Relaxed crystal structures

Y2Ru2I (P63/mmc), relaxed in r2SCAN+rVV10:
{"group": "P6_3/mmc", "cell": {"a": 4.201, "c": 16.846}, "sites": [["Y", "4e", 0, 0, 0.1064], ["Ru", "4f", "1/3", "2/3", -0.0086], ["I", "2c", "1/3", "2/3", 0.25]]}

LiY2RuI2 (P-3m1), relaxed in r2SCAN+rVV10:
{"group": "P-3m1", "cell": {"a": 4.058, "c": 11.293}, "sites": [["Ru", "1a", 0, 0, 0], ["Y", "2d", "1/3", "2/3", 0.1253], ["I", "2d", "2/3", "1/3", 0.3451], ["Li", "1b", 0, 0, 0.5]]}

Y2CoRuI (P63mc), relaxed in r2SCAN+rVV10:
{"group": "P6_3mc", "cell": {"a": 4.042, "c": 17.008}, "sites": [["Y", "2a", 0, 0, 0.105], ["Y", "2a", 0, 0, 0.3905], ["Ru", "2b", "1/3", "2/3", -0.0056], ["Co", "2b", "1/3", "2/3", 0.5024], ["I", "2b", "1/3", "2/3", 0.2478]]}

Y2RuRhI (P63mc), relaxed in r2SCAN+rVV10:
{"group": "P6_3mc", "cell": {"a": 4.249, "c": 16.506}, "sites": [["Y", "2a", 0, 0, 0.105], ["Y", "2a", 0, 0, 0.3991], ["Ru", "2b", "1/3", "2/3", -0.0004], ["Rh", "2b", "1/3", "2/3", 0.5057], ["I", "2b", "1/3", "2/3", 0.2518]]}

La2RuI (R-3m), relaxed in r2SCAN+rVV10:
{"group": "R-3m", "cell": {"a": 4.191, "c": 24.425}, "sites": [["Ru", "3a", 0, 0, 0], ["I", "3b", 0, 0, 0.5], ["La", "6c", 0, 0, 0.2718]]}

La2RuI (P63/mmc), relaxed in r2SCAN+rVV10:
{"group": "P6_3/mmc", "cell": {"a": 4.187, "c": 16.305}, "sites": [["Ru", "2a", 0, 0, 0], ["La", "4f", "1/3", "2/3", 0.0923], ["I", "2d", "1/3", "2/3", 0.75]]}

La3Ru4I (P-6m2), relaxed in r2SCAN+rVV10:
{"group": "P-6m2", "cell": {"a": 4.257, "c": 13.299}, "sites": [["La", "1a", 0, 0, 0], ["La", "2g", 0, 0, 0.3062], ["Ru", "2h", "1/3", "2/3", 0.1634], ["Ru", "2i", "2/3", "1/3", 0.1666], ["I", "1d", "1/3", "2/3", 0.5]]}

Y2TcRuI (P63mc), relaxed in r2SCAN+rVV10:
{"group": "P6_3mc", "cell": {"a": 4.1, "c": 17.349}, "sites": [["Y", "2a", 0, 0, 0.105], ["Y", "2a", 0, 0, 0.3808], ["Ru", "2b", "1/3", "2/3", -0.0222], ["Tc", "2b", "1/3", "2/3", 0.5067], ["I", "2b", "1/3", "2/3", 0.2435]]}

Y4Ni2RuI2 (P-3m1), relaxed in r2SCAN+rVV10:
{"group": "P-3m1", "cell": {"a": 4.004, "c": 16.207}, "sites": [["Ni", "2d", "1/3", "2/3", -0.0042], ["Y", "2c", 0, 0, 0.1065], ["I", "2d", "1/3", "2/3", 0.2524], ["Y", "2d", "2/3", "1/3", 0.4121], ["Ru", "1b", 0, 0, 0.5]]}

LiY2Ru2I3 (P21/m), relaxed in r2SCAN+rVV10:
{"group": "P2_1/m", "cell": {"a": 7.103, "b": 4.24, "c": 15.275, "beta": 91.3}, "sites": [["Y", "2e", 0.7569, 0.25, 0.1276], ["Y", "2e", 0.257, 0.75, 0.1278], ["Ru", "2e", 0.0714, 0.25, -0.0057], ["Ru", "2e", 0.5714, 0.75, -0.0054], ["I", "2e", 0.1051, 0.25, 0.2644], ["I", "2e", 0.6039, 0.75, 0.2631], ["I", "2e", 0.7605, 0.25, 0.4892], ["Li", "2e", 0.3945, 0.25, 0.4391]]}

Y2Re2I (P63/mmc), relaxed in r2SCAN+rVV10:
{"group": "P6_3/mmc", "cell": {"a": 4.143, "c": 17.475}, "sites": [["Y", "4e", 0, 0, 0.1149], ["Re", "4f", "1/3", "2/3", -0.0131], ["I", "2c", "1/3", "2/3", 0.25]]}

Y2Re2I (R-3m), relaxed in r2SCAN+rVV10:
{"group": "R-3m", "cell": {"a": 4.148, "c": 26.299}, "sites": [["Y", "6c", 0, 0, 0.0762], ["Re", "6c", 0, 0, 0.3247], ["I", "3b", 0, 0, 0.5]]}
